Relaxed surfaces of Ni4B3 (Pnma)

Miller indices refer to the conventional cell with roughly a = 11.8 Å, b = 3.0 Å, c = 6.5 Å. A slab's termination, or an adsorbate's site, needn't be the most stable one. Unless it was free, the lattice is the bulk crystal's, which may come from another functional.

A (302) slab (60 B and 80 Ni atoms), relaxed in PBEsol with the first 60 atoms held:
140
Lattice="2.9813 0 0 0 30.5956 0 0 0 27.4915" pbc="T T F"
Ni 2.236 25.875 11.214
Ni 2.236 18.273 11.271
Ni 2.236 22.063 11.255
B 0.745 29.9 11.281
Ni 2.236 5.766 11.387
B 2.236 14.905 11.381
Ni 0.745 16.369 11.747
B 2.236 11.907 11.776
B 2.236 24.007 11.936
B 0.745 27.07 11.887
B 2.236 7.763 11.996
Ni 0.745 13.557 12.03
Ni 2.236 2.956 12.218
B 0.745 8.75 12.252
B 0.745 23.101 12.312
B 2.236 20.039 12.361
Ni 2.236 0.144 12.501
B 0.745 4.606 12.472
B 0.745 1.608 12.867
Ni 0.745 10.747 12.861
B 2.236 17.208 12.967
Ni 0.745 21.234 13.034
Ni 0.745 25.045 12.993
Ni 0.745 28.836 12.977
Ni 0.745 6.87 13.196
Ni 0.745 18.753 13.293
Ni 2.236 15.122 13.458
Ni 2.236 27.005 13.555
Ni 2.236 12.641 13.717
Ni 2.236 5.039 13.774
Ni 2.236 8.83 13.758
B 0.745 16.667 13.784
B 2.236 1.671 13.884
Ni 2.236 23.128 13.89
Ni 0.745 3.135 14.25
B 2.236 29.269 14.279
B 2.236 10.773 14.439
B 0.745 13.836 14.39
Ni 0.745 0.323 14.533
B 2.236 25.125 14.499
Ni 2.236 20.318 14.721
B 0.745 9.868 14.815
B 0.745 26.112 14.755
B 2.236 6.805 14.864
Ni 2.236 17.506 15.004
B 0.745 21.968 14.975
B 0.745 18.97 15.37
Ni 0.745 28.109 15.364
B 2.236 3.974 15.47
Ni 0.745 8 15.537
Ni 0.745 11.811 15.496
Ni 0.745 15.602 15.48
Ni 0.745 24.232 15.699
Ni 0.745 5.519 15.796
Ni 2.236 1.888 15.961
Ni 2.236 13.771 16.058
Ni 2.236 30.003 16.22
B 0.745 3.433 16.287
Ni 2.236 22.401 16.277
Ni 2.236 26.192 16.261
B 2.236 4.072 6.99
B 0.745 4.469 7.15
Ni 2.236 29.423 7.311
Ni 2.236 26.677 7.54
B 0.745 0.24 7.635
B 0.745 27.994 7.742
B 2.236 15.862 7.766
Ni 0.745 6.479 8
B 2.236 13.092 8.007
Ni 0.745 17.09 7.984
Ni 0.745 24.75 8.06
Ni 0.745 2.745 8.31
Ni 0.745 14.606 8.297
B 0.745 12.511 8.408
Ni 2.236 11.087 8.535
Ni 2.236 0.867 8.701
Ni 2.236 8.614 8.702
Ni 2.236 22.913 8.777
Ni 2.236 4.707 8.89
B 2.236 28.104 8.875
Ni 2.236 18.946 8.955
B 2.236 25.182 9.229
Ni 0.745 29.546 9.28
B 2.236 6.73 9.353
B 0.745 9.781 9.368
B 2.236 20.953 9.43
B 0.745 21.881 9.528
Ni 0.745 26.849 9.562
B 2.236 2.68 9.807
Ni 2.236 16.232 9.753
B 0.745 5.734 9.861
B 0.745 17.952 9.874
Ni 2.236 13.406 10.014
B 0.745 14.814 10.371
Ni 0.745 24.002 10.426
Ni 0.745 7.696 10.464
Ni 0.745 11.503 10.481
B 2.236 30.439 10.47
Ni 0.745 3.859 10.578
Ni 0.745 20.116 10.608
Ni 0.745 1.38 10.759
Ni 2.236 28.362 10.985
Ni 2.236 9.657 11.065
Ni 2.236 9.883 16.344
B 2.236 19.062 16.395
Ni 0.745 20.483 16.736
B 2.236 15.971 16.791
B 0.745 0.541 17.042
Ni 0.745 17.687 17.003
B 2.236 28.179 17
B 2.236 11.92 17.094
Ni 2.236 7.047 17.213
B 0.745 12.914 17.333
B 2.236 24.098 17.37
B 0.745 27.175 17.421
Ni 2.236 4.336 17.476
B 0.745 8.718 17.547
Ni 0.745 14.916 17.793
B 0.745 5.772 17.888
Ni 0.745 29.171 17.944
Ni 0.745 2.447 18.031
Ni 0.745 10.974 18.034
Ni 0.745 25.225 18.045
Ni 0.745 22.736 18.233
B 2.236 21.34 18.314
Ni 2.236 0.641 18.363
Ni 2.236 19.249 18.505
Ni 2.236 9.128 18.731
Ni 2.236 16.765 18.679
Ni 2.236 27.183 18.706
Ni 2.236 13.085 18.838
B 0.745 20.72 18.76
B 2.236 5.874 19.024
B 2.236 2.995 19.108
B 0.745 17.881 19.135
Ni 0.745 7.194 19.233
Ni 0.745 4.451 19.452
B 0.745 14.109 19.76
B 2.236 14.864 19.91
Ni 0.745 16.049 20.326
